Relaxed structures from a DFT study of the Ge vacancy at the 90° Shockley partial in Ge (Fd-3m)

They can include metastable forms and reference structures, such as a clean host or a free molecule. Learned potentials proposed many of the starting structures, and made any amorphous part.

The defect in the dipole's cell (Ge575, charge -1), relaxed in r2SCAN:
575
Lattice="19.6782 -19.7375 0.0104 21.9969 19.7375 -0.0297 0 0 16.0607" pbc="T T T"
Ge 22.773 -16.019 0.007
Ge 22.687 -13.558 0.006
Ge 18.023 -12.759 0.003
Ge 24.968 -12.689 0.006
Ge 11.003 -10.327 0.004
Ge 18.011 -10.287 0.004
Ge 24.951 -10.243 0.006
Ge 20.336 -9.459 0.005
Ge 20.381 -6.993 0.009
Ge 27.29 -6.975 0.004
Ge 15.733 -6.168 0.001
Ge 22.709 -6.163 0.007
Ge 29.594 -6.165 0.028
Ge 8.615 -6.149 0.003
Ge 15.843 -3.696 0.004
Ge 22.83 -3.7 0.011
Ge 29.678 -3.715 0.042
Ge 3.824 -2.878 0.013
Ge 18.218 -2.884 0.006
Ge 25.166 -2.872 0.006
Ge 18.538 -0.43 0.014
Ge 1.111 0.411 0.018
Ge 20.877 0.412 -0.003
Ge 7.668 2.92 -0.007
Ge 21.161 2.866 0.006
Ge 14.359 3.019 0.019
Ge 23.508 3.696 0.004
Ge 16.663 3.763 0.007
Ge 30.647 6.016 -0.014
Ge 16.721 6.2 0.009
Ge 23.614 6.159 0
Ge 19.028 7.002 0.002
Ge 25.956 6.968 0
Ge 25.985 9.44 -0.006
Ge 12.156 9.466 -0.01
Ge 19.047 9.451 0.001
Ge 14.457 10.26 0.025
Ge 21.351 10.279 -0.008
Ge 28.318 10.255 0.001
Ge 21.312 12.738 -0.013
Ge 28.292 12.735 -0.011
Ge 16.713 13.512 -0.018
Ge 23.618 13.563 -0.017
Ge 23.516 16.024 -0.022
Ge 31.957 -2.847 0.146
Ge 3.481 -0.414 0.075
Ge 7.947 0.45 0.069
Ge 14.427 12.693 0.055
Ge 13.931 0.64 0.278
Ge 32.565 -0.423 0.51
Ge 11.607 0.648 1.306
Ge 34.746 -0.628 1.782
Ge 11.04 3.002 1.842
Ge 12.201 -6.092 1.938
Ge 12.24 -3.583 1.873
Ge 39.292 0.399 1.932
Ge 8.713 7.074 1.94
Ge 17.009 -16.87 1.996
Ge 19.31 -16.029 2.009
Ge 19.215 -13.569 2.007
Ge 26.12 -13.522 1.998
Ge 14.486 -12.815 2.005
Ge 21.521 -12.739 2.009
Ge 14.497 -10.315 2.002
Ge 21.498 -10.278 2.01
Ge 28.379 -10.239 1.986
Ge 9.839 -9.453 2.013
Ge 16.835 -9.473 2.014
Ge 30.692 -9.481 2.008
Ge 23.803 -9.439 2.014
Ge 30.694 -7.06 2.016
Ge 16.88 -6.991 2.02
Ge 23.843 -6.985 2.016
Ge 9.846 -6.938 2.004
Ge 19.226 -6.174 2.018
Ge 26.153 -6.162 2.011
Ge 5.032 -3.688 2.026
Ge 19.343 -3.705 2.025
Ge 26.263 -3.708 2.017
Ge 35.229 -3.008 2.016
Ge 21.695 -2.877 2.016
Ge 28.573 -2.899 2.047
Ge 7.356 -2.828 2.037
Ge 14.686 -2.82 1.989
Ge 21.987 -0.421 2.003
Ge 28.86 -0.436 2
Ge 17.504 0.418 2.045
Ge 24.359 0.404 1.958
Ge 4.255 2.888 2.008
Ge 17.723 2.877 2.019
Ge 24.66 2.86 2.005
Ge 34.134 3.497 1.975
Ge 27.048 3.643 2
Ge 20.046 3.699 2.016
Ge 6.502 3.771 1.978
Ge 13.27 3.898 2
Ge 34.145 6.021 1.978
Ge 27.129 6.123 1.999
Ge 20.149 6.157 2.009
Ge 13.296 6.306 2.013
Ge 29.498 6.892 2.011
Ge 15.608 7.035 2.017
Ge 22.469 6.989 2.006
Ge 29.509 9.406 2
Ge 15.609 9.463 2.026
Ge 22.501 9.453 2.002
Ge 17.904 10.279 2.008
Ge 24.823 10.277 1.998
Ge 17.86 12.724 2.001
Ge 24.795 12.746 1.994
Ge 20.146 13.559 1.993
Ge 27.116 13.579 1.995
Ge 20.037 16.012 1.978
Ge 22.319 16.849 1.979
Ge 21.966 19.308 1.969
Ge 32.975 -6.242 2.094
Ge 32.952 -3.811 2.139
Ge 15.186 -0.387 2.088
Ge 4.66 0.435 2.079
Ge 31.682 2.712 2.074
Ge 7.076 -0.355 2.192
Ge 31.192 0.274 2.414
Ge 11.745 -0.358 3.61
Ge 35.779 0.348 3.825
Ge 11.135 -2.768 3.908
Ge 38.177 -0.437 3.935
Ge 9.883 3.857 3.863
Ge 9.869 6.282 3.924
Ge 20.493 -16.853 4.017
Ge 22.776 -16.014 4.024
Ge 15.717 -13.592 4.008
Ge 22.68 -13.56 4.018
Ge 18.037 -12.757 4.016
Ge 24.969 -12.727 4.015
Ge 11.005 -10.315 4.018
Ge 18.019 -10.288 4.017
Ge 24.938 -10.281 4.017
Ge 20.341 -9.463 4.018
Ge 27.231 -9.46 4.002
Ge 13.333 -9.438 4.001
Ge 20.383 -6.999 4.021
Ge 27.243 -7.03 4.017
Ge 13.356 -6.931 3.982
Ge 29.552 -6.292 4.02
Ge 22.704 -6.166 4.022
Ge 8.685 -6.061 4.023
Ge 15.719 -6.136 4.026
Ge 29.583 -3.884 4.038
Ge 36.334 -3.78 4.038
Ge 15.8 -3.653 4.036
Ge 22.82 -3.707 4.022
Ge 8.671 -3.537 4.018
Ge 3.795 -2.885 4.02
Ge 18.198 -2.868 4.035
Ge 25.143 -2.882 4.02
Ge 3.453 -0.422 4.019
Ge 25.376 -0.424 4.006
Ge 1.116 0.419 3.985
Ge 20.892 0.41 4.048
Ge 27.693 0.374 3.97
Ge 28.17 2.811 4.041
Ge 35.472 2.817 3.958
Ge 14.294 2.909 3.984
Ge 21.169 2.867 4.022
Ge 7.616 3.019 4.012
Ge 16.608 3.708 4.022
Ge 23.516 3.694 4.012
Ge 37.792 3.676 3.973
Ge 16.699 6.163 4.022
Ge 23.625 6.163 4.009
Ge 32.993 6.912 3.995
Ge 19.01 6.978 4.014
Ge 25.969 6.978 4.002
Ge 12.158 7.076 4.018
Ge 19.038 9.43 4.008
Ge 12.153 9.497 4.025
Ge 26.003 9.459 4.001
Ge 14.466 10.255 4.04
Ge 21.34 10.269 4.008
Ge 28.344 10.287 3.999
Ge 21.304 12.728 4
Ge 28.339 12.788 3.995
Ge 16.723 13.518 4.025
Ge 23.606 13.555 3.997
Ge 23.497 16.014 3.987
Ge 18.898 16.846 3.994
Ge 18.517 -0.414 4.095
Ge 14.041 0.444 4.068
Ge 30.612 3.561 4.111
Ge 30.64 6.067 4.064
Ge 14.445 12.679 4.066
Ge 31.814 -2.989 4.186
Ge 8.044 0.629 4.296
Ge 31.235 -0.643 4.742
Ge 10.357 0.64 5.34
Ge 28.934 -0.633 5.801
Ge 34.9 -0.451 5.941
Ge 39.359 0.41 5.933
Ge 10.919 2.983 5.871
Ge 17.004 -16.866 6.02
Ge 19.308 -16.032 6.027
Ge 19.215 -13.57 6.028
Ge 26.116 -13.508 6.038
Ge 14.546 -12.75 6.018
Ge 21.52 -12.744 6.029
Ge 14.526 -10.27 6.008
Ge 21.491 -10.285 6.03
Ge 28.385 -10.252 6.005
Ge 16.859 -9.451 6.023
Ge 23.794 -9.456 6.025
Ge 30.685 -9.453 6.041
Ge 9.839 -9.449 6.028
Ge 16.897 -6.981 6.023
Ge 23.824 -7.007 6.031
Ge 9.847 -6.942 6.028
Ge 19.24 -6.169 6.029
Ge 26.129 -6.2 6.026
Ge 12.197 -6.095 6.006
Ge 26.198 -3.763 6.036
Ge 5.012 -3.707 6.019
Ge 19.358 -3.706 6.031
Ge 12.228 -3.59 5.984
Ge 28.499 -3.014 6.025
Ge 21.708 -2.875 6.034
Ge 35.176 -2.922 6.022
Ge 7.317 -2.822 6.014
Ge 24.351 0.418 6.042
Ge 4.258 2.9 6.022
Ge 17.708 2.87 6.033
Ge 24.644 2.875 6.03
Ge 13.23 3.745 6.001
Ge 20.039 3.691 6.026
Ge 27.015 3.682 6.025
Ge 34.308 3.656 6.008
Ge 6.511 3.792 6.04
Ge 34.223 6.134 6.001
Ge 13.265 6.192 6.01
Ge 20.145 6.154 6.022
Ge 27.113 6.154 6.021
Ge 15.574 6.99 6.03
Ge 22.469 6.98 6.017
Ge 29.466 6.963 6.035
Ge 8.726 7.051 5.959
Ge 15.594 9.432 6.043
Ge 22.5 9.445 6.013
Ge 29.497 9.451 6.018
Ge 17.9 10.24 6.02
Ge 24.821 10.267 6.009
Ge 17.874 12.681 6.012
Ge 24.788 12.736 6.003
Ge 20.151 13.553 6.008
Ge 27.107 13.563 6
Ge 20.06 16.012 6
Ge 22.34 16.851 6
Ge 22.038 19.319 5.976
Ge 30.684 -7.03 6.052
Ge 32.986 -6.261 6.088
Ge 32.956 -3.839 6.146
Ge 14.643 -2.818 6.07
Ge 6.792 -0.383 6.122
Ge 22.012 -0.422 6.051
Ge 4.482 0.429 6.058
Ge 17.338 0.424 6.106
Ge 31.984 2.796 6.112
Ge 14.907 -0.349 6.207
Ge 32.624 0.385 6.437
Ge 10.225 -0.389 7.619
Ge 10.856 -2.804 7.914
Ge 27.996 0.347 7.915
Ge 36.043 0.379 7.913
Ge 9.885 3.844 7.913
Ge 20.492 -16.856 8.039
Ge 22.775 -16.019 8.04
Ge 15.727 -13.571 8.035
Ge 22.687 -13.558 8.038
Ge 18.045 -12.741 8.038
Ge 24.967 -12.69 8.038
Ge 11.009 -10.302 8.038
Ge 18.021 -10.272 8.038
Ge 24.949 -10.245 8.037
Ge 13.346 -9.459 8.019
Ge 20.344 -9.45 8.039
Ge 27.251 -9.424 8.014
Ge 13.383 -6.969 7.998
Ge 20.385 -6.986 8.043
Ge 27.281 -6.981 8.034
Ge 15.739 -6.161 8.034
Ge 22.711 -6.159 8.042
Ge 8.615 -6.146 8.033
Ge 36.333 -3.803 7.996
Ge 8.53 -3.667 8.023
Ge 15.847 -3.691 8.037
Ge 22.828 -3.696 8.049
Ge 3.827 -2.877 8.046
Ge 18.223 -2.881 8.041
Ge 25.163 -2.87 8.045
Ge 25.564 -0.425 7.993
Ge 38.342 -0.437 7.97
Ge 20.888 0.412 8.043
Ge 28.218 2.821 7.994
Ge 35.51 2.817 8.025
Ge 7.666 2.921 8.023
Ge 21.159 2.867 8.038
Ge 14.357 3.019 8.049
Ge 30.628 3.593 8.046
Ge 23.504 3.697 8.037
Ge 37.813 3.699 8.016
Ge 16.661 3.762 8.038
Ge 30.647 6.093 8.025
Ge 16.721 6.2 8.038
Ge 23.612 6.161 8.03
Ge 9.861 6.269 7.969
Ge 32.998 6.93 8.01
Ge 12.161 7.045 8.014
Ge 19.029 7 8.032
Ge 25.951 6.974 8.028
Ge 19.05 9.447 8.031
Ge 25.983 9.445 8.023
Ge 12.158 9.47 8.023
Ge 21.352 10.279 8.023
Ge 28.314 10.266 8.026
Ge 21.315 12.738 8.018
Ge 28.289 12.744 8.016
Ge 16.728 13.501 8.008
Ge 23.62 13.564 8.015
Ge 23.52 16.026 8.012
Ge 18.899 16.832 8.003
Ge 29.588 -6.176 8.058
Ge 29.633 -3.728 8.071
Ge 3.484 -0.412 8.111
Ge 18.546 -0.428 8.053
Ge 1.115 0.413 8.062
Ge 7.942 0.45 8.098
Ge 14.462 10.256 8.054
Ge 14.439 12.689 8.085
Ge 31.947 -2.977 8.2
Ge 13.929 0.639 8.308
Ge 32.521 -0.63 8.714
Ge 11.604 0.648 9.335
Ge 34.82 -0.642 9.743
Ge 12.239 -3.58 9.905
Ge 11.039 3.002 9.873
Ge 17.026 -16.866 10.046
Ge 19.322 -16.023 10.048
Ge 19.222 -13.564 10.045
Ge 26.121 -13.519 10.03
Ge 14.495 -12.803 10.042
Ge 21.526 -12.734 10.044
Ge 14.501 -10.305 10.036
Ge 21.503 -10.273 10.044
Ge 28.381 -10.235 10.019
Ge 16.839 -9.467 10.048
Ge 30.692 -9.475 10.041
Ge 9.839 -9.443 10.049
Ge 23.808 -9.433 10.047
Ge 23.85 -6.978 10.05
Ge 9.847 -6.932 10.037
Ge 26.162 -6.153 10.044
Ge 12.201 -6.088 9.972
Ge 35.235 -3.034 10.02
Ge 14.686 -2.819 10.021
Ge 22.016 -0.419 10.049
Ge 24.405 0.403 10.016
Ge 39.328 0.405 10.024
Ge 4.257 2.89 10.041
Ge 17.722 2.879 10.05
Ge 24.667 2.863 10.03
Ge 34.155 3.522 10.025
Ge 27.052 3.647 10.024
Ge 20.045 3.7 10.048
Ge 6.503 3.773 10.01
Ge 13.27 3.897 10.03
Ge 34.155 6.042 10.014
Ge 27.127 6.13 10.023
Ge 20.149 6.158 10.041
Ge 13.297 6.305 10.043
Ge 29.484 6.934 10.044
Ge 15.608 7.033 10.047
Ge 22.468 6.99 10.038
Ge 8.714 7.076 9.972
Ge 29.503 9.434 10.029
Ge 22.501 9.454 10.033
Ge 17.907 10.273 10.037
Ge 24.823 10.278 10.03
Ge 17.866 12.716 10.032
Ge 24.796 12.746 10.026
Ge 20.151 13.554 10.027
Ge 27.117 13.579 10.027
Ge 20.044 16.007 10.019
Ge 22.324 16.846 10.018
Ge 21.99 19.308 10.032
Ge 16.883 -6.986 10.053
Ge 30.694 -7.049 10.054
Ge 32.985 -6.27 10.13
Ge 19.23 -6.17 10.053
Ge 5.033 -3.688 10.059
Ge 19.348 -3.701 10.061
Ge 26.275 -3.697 10.054
Ge 21.702 -2.873 10.056
Ge 28.591 -2.886 10.096
Ge 7.357 -2.828 10.069
Ge 15.185 -0.386 10.12
Ge 28.913 -0.429 10.054
Ge 4.664 0.435 10.115
Ge 17.502 0.42 10.078
Ge 31.695 2.784 10.121
Ge 15.611 9.461 10.057
Ge 32.967 -3.845 10.221
Ge 7.079 -0.355 10.224
Ge 31.226 0.36 10.513
Ge 11.744 -0.357 11.639
Ge 11.133 -2.768 11.94
Ge 35.651 0.291 11.913
Ge 9.883 3.856 11.894
Ge 15.703 -13.611 12.045
Ge 24.978 -12.714 12.048
Ge 18.016 -10.295 12.05
Ge 24.953 -10.263 12.049
Ge 13.33 -9.441 12.035
Ge 27.248 -9.432 12.034
Ge 27.277 -6.991 12.05
Ge 13.355 -6.933 12.014
Ge 38.111 -0.45 11.979
Ge 1.134 0.421 12.036
Ge 35.447 2.774 12.011
Ge 14.294 2.909 12.015
Ge 7.617 3.019 12.043
Ge 23.521 3.694 12.041
Ge 37.77 3.654 12.008
Ge 23.626 6.163 12.039
Ge 9.869 6.281 11.955
Ge 32.985 6.907 12.031
Ge 19.01 6.979 12.046
Ge 25.97 6.976 12.033
Ge 12.157 7.074 12.048
Ge 19.037 9.432 12.043
Ge 26.003 9.457 12.032
Ge 21.341 10.267 12.041
Ge 28.343 10.29 12.037
Ge 21.304 12.726 12.035
Ge 28.339 12.789 12.03
Ge 16.72 13.512 12.049
Ge 23.608 13.551 12.031
Ge 23.499 16.01 12.024
Ge 18.888 16.843 12.026
Ge 20.501 -16.851 12.055
Ge 22.782 -16.008 12.058
Ge 22.688 -13.552 12.051
Ge 18.026 -12.766 12.05
Ge 11.005 -10.318 12.051
Ge 20.34 -9.463 12.051
Ge 20.388 -6.998 12.054
Ge 22.712 -6.16 12.056
Ge 29.588 -6.225 12.059
Ge 8.685 -6.061 12.056
Ge 15.717 -6.137 12.058
Ge 29.67 -3.792 12.085
Ge 36.325 -3.789 12.064
Ge 15.798 -3.653 12.068
Ge 22.837 -3.7 12.058
Ge 8.672 -3.537 12.05
Ge 3.797 -2.888 12.056
Ge 18.195 -2.867 12.067
Ge 25.168 -2.871 12.061
Ge 3.464 -0.423 12.061
Ge 18.516 -0.413 12.124
Ge 25.468 -0.419 12.061
Ge 14.039 0.445 12.098
Ge 20.893 0.412 12.078
Ge 27.822 0.382 12.066
Ge 28.188 2.839 12.057
Ge 21.173 2.869 12.051
Ge 16.608 3.709 12.053
Ge 30.627 6.096 12.076
Ge 16.699 6.164 12.053
Ge 12.152 9.495 12.056
Ge 14.466 10.246 12.073
Ge 14.446 12.668 12.108
Ge 31.894 -2.834 12.223
Ge 30.6 3.607 12.168
Ge 8.047 0.629 12.327
Ge 31.751 -0.297 12.952
Ge 10.358 0.64 13.372
Ge 29.19 -0.54 13.905
Ge 34.475 -0.548 13.932
Ge 10.92 2.983 13.902
Ge 16.991 -16.878 14.049
Ge 14.492 -12.807 14.047
Ge 14.502 -10.31 14.038
Ge 28.383 -10.252 14.036
Ge 12.194 -6.098 14.037
Ge 12.226 -3.592 14.014
Ge 35.153 -2.938 14.041
Ge 7.319 -2.823 14.046
Ge 39.32 0.396 13.959
Ge 31.832 2.424 14.031
Ge 34.158 3.502 14.022
Ge 13.231 3.744 14.031
Ge 34.162 6.026 14.028
Ge 13.265 6.191 14.04
Ge 22.471 6.98 14.048
Ge 8.726 7.05 13.989
Ge 22.5 9.444 14.046
Ge 24.823 10.263 14.042
Ge 17.865 12.688 14.047
Ge 24.789 12.732 14.036
Ge 20.145 13.552 14.04
Ge 27.109 13.559 14.036
Ge 20.047 16.009 14.033
Ge 22.33 16.848 14.031
Ge 22.014 19.315 14.003
Ge 19.297 -16.037 14.058
Ge 19.212 -13.574 14.059
Ge 26.117 -13.507 14.069
Ge 21.519 -12.741 14.06
Ge 21.498 -10.279 14.06
Ge 9.837 -9.456 14.06
Ge 16.839 -9.474 14.053
Ge 30.68 -9.456 14.069
Ge 23.805 -9.442 14.055
Ge 16.888 -6.997 14.053
Ge 23.848 -6.987 14.062
Ge 30.68 -7.034 14.084
Ge 9.846 -6.947 14.059
Ge 32.971 -6.265 14.119
Ge 19.233 -6.178 14.058
Ge 26.16 -6.162 14.058
Ge 5.014 -3.71 14.053
Ge 19.355 -3.712 14.06
Ge 26.267 -3.714 14.067
Ge 21.707 -2.877 14.062
Ge 28.582 -2.924 14.069
Ge 14.64 -2.819 14.1
Ge 22.017 -0.423 14.073
Ge 4.493 0.43 14.093
Ge 17.331 0.425 14.133
Ge 24.361 0.416 14.06
Ge 4.262 2.9 14.054
Ge 17.709 2.871 14.063
Ge 24.649 2.873 14.057
Ge 20.042 3.693 14.055
Ge 27.02 3.676 14.053
Ge 6.513 3.793 14.071
Ge 27.114 6.148 14.051
Ge 20.146 6.156 14.053
Ge 29.47 6.949 14.074
Ge 15.574 6.99 14.062
Ge 15.592 9.431 14.078
Ge 29.497 9.44 14.054
Ge 17.896 10.245 14.052
Ge 32.929 -3.849 14.181
Ge 6.799 -0.384 14.156
Ge 14.902 -0.35 14.236
Ge 10.228 -0.39 15.651
Ge 10.856 -2.805 15.945
Ge 38.216 -0.445 15.949
Ge 27.98 0.349 15.929
Ge 35.837 0.308 15.873
Ge 9.886 3.844 15.943
Ge 13.336 -9.475 16.047
Ge 27.252 -9.419 16.044
Ge 13.378 -6.981 16.026
Ge 36.304 -3.791 16.037
Ge 25.553 -0.429 16.016
Ge 28.203 2.814 16.036
Ge 35.444 2.764 16.018
Ge 30.628 3.485 16.008
Ge 37.761 3.66 16.033
Ge 9.861 6.268 15.998
Ge 32.98 6.894 16.032
Ge 12.16 7.043 16.042
Ge 18.877 16.839 16.027
Ge 20.489 -16.858 16.065
Ge 15.701 -13.604 16.057
Ge 8.531 -3.669 16.054
